Relaxed structures from a DFT study of Pd on Si's site in SiC (P63mc); 4H polytype, hexagonal (h) Si site

They can include metastable forms, forms that only their symmetry keeps from distorting, and reference structures, such as a clean host or a free molecule. Many lattices were held, and may come from another functional.

A supercell with the defect (36 C, 1 Pd and 35 Si atoms, charge -1, net moment 3 μB), relaxed in r2SCAN:
72
Lattice="9.228 0 0 4.614 7.9917 0 0 0 10.0714" pbc="T T T"
Si 3.074 0 0.007
Si 6.155 0.001 0.007
Si 4.614 2.668 0.007
Si 3.081 5.324 0.007
Si 6.148 5.324 0.007
Si 9.228 5.324 0.007
C 1.694 2.752 1.82
C 7.535 2.753 1.82
C 4.614 7.811 1.82
C 4.614 2.658 1.892
C 6.157 5.329 1.892
C 9.229 5.329 1.892
C 12.3 5.329 1.892
C 7.692 7.99 1.892
C 10.765 7.99 1.892
Si 3.078 1.78 2.517
Si 6.151 1.78 2.517
Pd 9.228 1.775 2.521
Si 4.614 4.439 2.513
Si 7.686 4.438 2.517
Si 10.771 4.437 2.517
Si 6.149 7.099 2.517
Si 9.228 7.103 2.517
Si 12.308 7.099 2.517
C 3.076 1.776 4.414
C 6.153 1.776 4.414
C 4.614 4.439 4.411
C 7.69 4.438 4.414
C 10.767 4.438 4.414
C 6.151 7.102 4.414
C 9.228 7.103 4.414
C 12.306 7.102 4.414
C 9.228 1.775 4.615
Si 3.073 0.001 5.033
Si 6.156 0.001 5.033
Si 4.615 2.661 5.03
Si 6.154 5.328 5.03
Si 9.228 5.323 5.033
Si 12.303 5.328 5.03
Si 1.541 2.664 5.056
Si 7.689 2.664 5.056
Si 4.614 7.988 5.056
C 1.552 2.671 6.947
C 4.614 2.662 6.916
C 7.677 2.671 6.947
C 3.076 5.327 6.916
C 6.153 5.327 6.916
C 9.228 5.327 6.923
C 4.614 7.975 6.947
C 7.691 7.991 6.923
C 10.766 7.991 6.923
Si 1.538 0.887 7.561
Si 4.614 0.889 7.555
Si 7.69 0.887 7.561
Si 3.086 3.556 7.556
Si 6.143 3.556 7.556
Si 9.229 3.551 7.561
Si 4.614 6.204 7.557
Si 7.689 6.214 7.555
Si 10.768 6.214 7.555
C 1.541 0.886 9.448
C 4.614 0.888 9.45
C 7.688 0.886 9.448
C 3.09 3.559 9.431
C 6.138 3.559 9.431
C 9.229 3.553 9.448
C 4.615 6.199 9.431
C 7.69 6.214 9.45
C 10.767 6.214 9.45
Si 1.549 2.669 10.065
Si 7.68 2.669 10.065
Si 4.614 7.979 10.065

A supercell with the defect (128 C, 1 Pd and 127 Si atoms, charge -1, net moment 3 μB), relaxed in r2SCAN:
256
Lattice="12.304 0 0 6.152 10.6556 0 0 0 20.1428" pbc="T T T"
Si 3.071 0.002 0.005
Si 6.151 0.001 0.003
Si 9.231 0.001 0.005
Si 4.613 2.666 0
Si 7.689 2.666 0
Si 3.078 5.326 0
Si 6.152 5.327 -0.002
Si 9.225 5.326 0.002
Si 12.303 5.322 0.005
Si 4.616 7.99 0
Si 7.687 7.99 0.002
Si 10.763 7.99 0.003
Si 13.842 7.99 0.003
C 1.703 2.759 1.817
C 10.603 2.759 1.819
C 6.152 10.468 1.819
C 4.634 2.664 1.887
C 7.671 2.663 1.887
C 3.086 5.345 1.887
C 6.153 5.328 1.885
C 9.219 5.345 1.887
C 12.303 5.33 1.889
C 4.604 7.976 1.887
C 7.701 7.976 1.887
C 10.766 7.992 1.89
C 13.84 7.992 1.89
C 9.229 10.654 1.89
C 12.303 10.654 1.89
C 15.377 10.653 1.89
Si 3.086 1.781 2.517
Si 6.153 1.777 2.518
Si 9.221 1.781 2.517
Pd 12.306 1.777 2.513
Si 4.615 4.441 2.514
Si 7.692 4.441 2.514
Si 10.755 4.445 2.515
Si 13.852 4.446 2.517
Si 6.154 7.106 2.514
Si 9.225 7.102 2.515
Si 12.304 7.102 2.517
Si 15.382 7.104 2.517
Si 7.689 9.756 2.515
Si 10.764 9.769 2.517
Si 13.844 9.769 2.517
Si 16.919 9.759 2.517
C 3.08 1.78 4.415
C 6.154 1.777 4.415
C 9.228 1.78 4.415
C 4.617 4.442 4.413
C 7.691 4.442 4.412
C 10.764 4.442 4.414
C 13.847 4.442 4.415
C 6.154 7.105 4.412
C 9.229 7.105 4.414
C 12.306 7.105 4.414
C 15.382 7.105 4.415
C 7.691 9.766 4.415
C 10.767 9.769 4.414
C 13.844 9.769 4.414
C 16.921 9.766 4.415
C 12.306 1.778 4.611
Si 3.072 0.003 5.031
Si 6.153 0.001 5.033
Si 9.233 0.003 5.032
Si 4.613 2.664 5.034
Si 7.693 2.664 5.034
Si 3.076 5.327 5.034
Si 6.153 5.329 5.032
Si 9.23 5.327 5.034
Si 12.304 5.323 5.031
Si 4.615 7.994 5.034
Si 7.69 7.994 5.034
Si 10.766 7.992 5.033
Si 13.843 7.992 5.033
Si 1.541 2.666 5.053
Si 10.764 2.666 5.053
Si 6.153 10.653 5.053
C 3.075 0 6.925
C 6.152 0 6.925
C 9.229 0 6.925
C 4.616 2.666 6.927
C 7.689 2.666 6.927
C 3.078 5.328 6.927
C 6.152 5.328 6.925
C 9.226 5.328 6.927
C 12.304 5.327 6.925
C 4.615 7.99 6.927
C 7.689 7.99 6.927
C 10.766 7.991 6.924
C 13.842 7.991 6.925
C 1.552 2.672 6.951
C 10.752 2.672 6.951
C 6.152 10.64 6.951
Si 1.536 0.888 7.558
Si 4.612 0.888 7.552
Si 7.69 0.888 7.552
Si 10.766 0.888 7.558
Si 12.303 3.55 7.558
Si 3.08 3.554 7.565
Si 6.151 3.551 7.554
Si 9.222 3.554 7.565
Si 4.613 6.215 7.554
Si 7.689 6.215 7.554
Si 10.765 6.214 7.552
Si 13.841 6.214 7.552
Si 6.151 8.873 7.564
Si 9.226 8.879 7.552
Si 12.303 8.879 7.552
Si 15.38 8.879 7.552
C 4.612 0.887 9.449
C 7.688 0.887 9.449
C 7.688 6.214 9.45
C 10.764 6.214 9.449
C 13.84 6.214 9.449
C 9.226 8.878 9.449
C 12.302 8.878 9.447
C 15.378 8.878 9.449
C 1.537 0.886 9.454
C 10.763 0.886 9.455
C 3.078 3.553 9.458
C 6.15 3.55 9.45
C 9.221 3.553 9.458
C 12.302 3.551 9.454
C 4.612 6.214 9.45
C 6.15 8.873 9.458
Si 3.075 -0.001 10.072
Si 6.151 -0.001 10.07
Si 9.227 -0.001 10.072
Si 1.538 2.664 10.073
Si 4.614 2.663 10.074
Si 7.688 2.663 10.074
Si 10.764 2.664 10.073
Si 3.076 5.328 10.074
Si 6.151 5.327 10.071
Si 9.226 5.328 10.074
Si 12.303 5.327 10.072
Si 4.613 7.989 10.074
Si 7.689 7.989 10.074
Si 10.765 7.991 10.07
Si 13.841 7.991 10.07
Si 6.151 10.653 10.073
C 0 -0.001 11.961
C 3.077 -0.001 11.96
C 6.152 -0.001 11.958
C 9.227 -0.001 11.96
C 1.538 2.664 11.961
C 4.615 2.663 11.961
C 7.689 2.663 11.961
C 10.765 2.664 11.961
C 3.076 5.329 11.961
C 6.152 5.328 11.959
C 9.228 5.329 11.961
C 12.304 5.328 11.96
C 4.613 7.991 11.961
C 7.691 7.991 11.961
C 10.766 7.992 11.958
C 13.841 7.992 11.958
Si 3.077 1.776 12.59
Si 6.153 1.775 12.59
Si 9.229 1.776 12.59
Si 12.305 1.777 12.59
Si 4.615 4.44 12.59
Si 7.691 4.44 12.59
Si 10.767 4.441 12.59
Si 13.842 4.441 12.59
Si 6.153 7.104 12.59
Si 9.23 7.105 12.59
Si 12.305 7.105 12.59
Si 15.379 7.105 12.59
Si 7.691 9.768 12.59
Si 10.767 9.768 12.59
Si 13.842 9.768 12.59
Si 16.918 9.768 12.59
C 3.078 1.777 14.482
C 6.154 1.776 14.48
C 9.23 1.777 14.482
C 12.306 1.778 14.481
C 4.616 4.442 14.481
C 7.692 4.442 14.481
C 10.768 4.442 14.482
C 13.844 4.442 14.482
C 6.154 7.106 14.481
C 9.232 7.106 14.48
C 12.306 7.106 14.483
C 15.38 7.107 14.48
C 7.692 9.77 14.482
C 10.769 9.769 14.483
C 13.844 9.769 14.483
C 16.92 9.77 14.482
Si 0.001 0.001 15.108
Si 3.077 0.001 15.108
Si 6.153 0.001 15.109
Si 9.229 0.001 15.108
Si 1.539 2.665 15.107
Si 4.616 2.663 15.105
Si 7.69 2.663 15.105
Si 10.767 2.665 15.108
Si 3.077 5.33 15.105
Si 6.153 5.329 15.106
Si 9.23 5.33 15.105
Si 12.305 5.329 15.108
Si 4.613 7.992 15.105
Si 7.693 7.992 15.105
Si 10.767 7.993 15.109
Si 13.843 7.993 15.109
C 0 -0.001 16.99
C 3.077 0 16.992
C 6.152 0 16.994
C 9.227 0 16.992
C 1.54 2.665 16.99
C 4.617 2.663 16.986
C 7.688 2.662 16.986
C 10.765 2.665 16.99
C 6.153 5.328 16.99
C 9.228 5.331 16.986
C 12.304 5.329 16.992
C 15.38 5.331 16.986
C 7.693 7.991 16.986
C 10.767 7.992 16.994
C 13.842 7.992 16.994
C 16.916 7.991 16.986
Si 1.538 0.887 17.627
Si 4.613 0.888 17.627
Si 7.69 0.888 17.627
Si 10.765 0.887 17.627
Si 3.082 3.555 17.616
Si 6.152 3.551 17.624
Si 9.222 3.555 17.617
Si 12.304 3.552 17.627
Si 4.613 6.216 17.624
Si 7.69 6.216 17.624
Si 10.765 6.214 17.627
Si 13.842 6.214 17.627
Si 6.152 8.873 17.617
Si 9.227 8.879 17.627
Si 12.303 8.879 17.629
Si 15.38 8.879 17.627
C 1.537 0.886 19.513
C 4.612 0.887 19.518
C 7.688 0.887 19.518
C 10.763 0.886 19.512
C 3.088 3.558 19.492
C 6.15 3.551 19.513
C 9.213 3.558 19.493
C 12.302 3.551 19.513
C 4.613 6.214 19.513
C 7.688 6.214 19.514
C 10.764 6.213 19.519
C 13.84 6.213 19.518
C 6.15 8.863 19.493
C 9.226 8.878 19.519
C 12.302 8.878 19.52
C 15.378 8.878 19.518
Si 1.547 2.669 20.133
Si 10.755 2.668 20.134
Si 6.151 10.644 20.134

A supercell with the defect (36 C, 1 Pd and 35 Si atoms, charge -1, net moment 3 μB), relaxed in HSE06 with r2SCAN's correction to the forces for the k-mesh:
72
Lattice="9.2062 0 0 4.6031 7.9728 0 0 0 10.0483" pbc="T T T"
Si 3.063 -0.001 0.005
Si 6.137 -0.001 0.006
Si 4.6 2.66 0.006
Si 3.07 5.311 0.006
Si 6.13 5.311 0.006
Si 9.203 5.31 0.005
C 1.687 2.745 1.816
C 7.521 2.744 1.817
C 4.603 7.798 1.817
C 4.603 2.652 1.887
C 6.142 5.317 1.887
C 9.206 5.316 1.886
C 12.271 5.317 1.887
C 7.673 7.971 1.886
C 10.739 7.971 1.886
Si 3.073 1.777 2.511
Si 6.138 1.778 2.511
Pd 9.21 1.774 2.511
Si 4.605 4.431 2.506
Si 7.67 4.431 2.511
Si 10.748 4.431 2.511
Si 6.137 7.085 2.511
Si 9.209 7.089 2.511
Si 12.28 7.085 2.511
C 3.075 1.779 4.403
C 6.144 1.779 4.403
C 4.609 4.435 4.4
C 7.677 4.434 4.403
C 10.748 4.434 4.403
C 6.142 7.092 4.403
C 9.212 7.093 4.403
C 12.282 7.092 4.403
C 9.212 1.778 4.595
Si 0.003 0.001 5.042
Si 3.068 0.005 5.02
Si 6.144 0.005 5.02
Si 1.539 2.662 5.042
Si 4.606 2.659 5.017
Si 7.672 2.662 5.042
Si 6.142 5.32 5.017
Si 9.209 5.314 5.02
Si 12.276 5.319 5.017
C 3.07 0 6.906
C 6.138 0 6.906
C 1.549 2.666 6.929
C 4.604 2.657 6.899
C 7.659 2.665 6.929
C 3.069 5.316 6.899
C 6.139 5.316 6.899
C 9.207 5.316 6.906
C 4.604 7.957 6.929
Si 1.532 0.883 7.541
Si 4.601 0.885 7.537
Si 7.67 0.884 7.541
Si 3.076 3.547 7.538
Si 6.126 3.547 7.538
Si 9.204 3.541 7.541
Si 4.601 6.188 7.538
Si 7.668 6.198 7.537
Si 10.74 6.198 7.537
C 1.53 0.879 9.424
C 4.597 0.882 9.427
C 7.663 0.879 9.424
C 3.076 3.546 9.408
C 6.118 3.546 9.408
C 9.2 3.541 9.424
C 4.597 6.18 9.408
C 7.665 6.195 9.427
C 10.735 6.195 9.427
Si 1.542 2.661 10.039
Si 7.658 2.661 10.039
Si 4.6 7.959 10.039

A supercell with the defect (36 C, 1 Pd and 35 Si atoms, charge -1, net moment 3 μB), relaxed in PBEsol with r2SCAN's correction to the forces for the k-mesh:
72
Lattice="9.2371 0 0 4.6185 7.9995 0 0 0 10.0796" pbc="T T T"
Si 4.615 2.668 0.008
Si 3.079 5.329 0.007
Si 6.151 5.328 0.008
Si 9.233 5.328 0.005
Si 7.691 7.999 0.006
Si 10.775 7.999 0.005
C 1.682 2.748 1.826
C 7.555 2.749 1.825
C 4.618 7.833 1.825
C 4.618 2.66 1.894
C 6.162 5.334 1.894
C 9.237 5.335 1.892
C 12.312 5.335 1.894
C 7.7 7.997 1.892
C 10.774 7.998 1.892
Si 3.081 1.781 2.52
Si 6.162 1.781 2.52
Pd 9.239 1.779 2.519
Si 4.621 4.446 2.515
Si 7.699 4.444 2.52
Si 10.781 4.444 2.52
Si 6.158 7.112 2.52
Si 9.24 7.112 2.518
Si 12.32 7.112 2.52
C 3.086 1.785 4.417
C 6.165 1.785 4.416
C 4.625 4.451 4.414
C 7.703 4.45 4.417
C 10.784 4.45 4.416
C 6.164 7.116 4.416
C 9.244 7.117 4.416
C 12.324 7.116 4.417
C 9.244 1.784 4.598
Si 3.079 0.006 5.036
Si 6.165 0.006 5.036
Si 4.622 2.668 5.033
Si 6.163 5.338 5.033
Si 9.24 5.333 5.036
Si 12.318 5.338 5.033
Si 0.003 0.001 5.054
Si 1.546 2.672 5.054
Si 7.698 2.672 5.054
C 3.08 -0.001 6.928
C 6.158 0 6.928
C 1.553 2.674 6.949
C 4.619 2.665 6.921
C 7.685 2.674 6.949
C 3.079 5.333 6.921
C 6.159 5.333 6.921
C 9.238 5.334 6.928
C 4.619 7.984 6.949
Si 1.538 0.886 7.563
Si 4.617 0.888 7.561
Si 7.696 0.887 7.563
Si 3.087 3.558 7.562
Si 6.147 3.558 7.562
Si 9.235 3.553 7.563
Si 4.617 6.209 7.562
Si 7.694 6.218 7.561
Si 10.776 6.219 7.561
C 3.085 3.558 9.44
C 6.138 3.557 9.44
C 4.612 6.202 9.44
C 1.535 0.882 9.452
C 4.612 0.884 9.456
C 7.688 0.882 9.452
C 9.231 3.553 9.452
C 7.69 6.216 9.456
C 10.771 6.216 9.456
Si 1.542 2.668 10.072
Si 7.688 2.668 10.071
Si 4.614 7.989 10.071
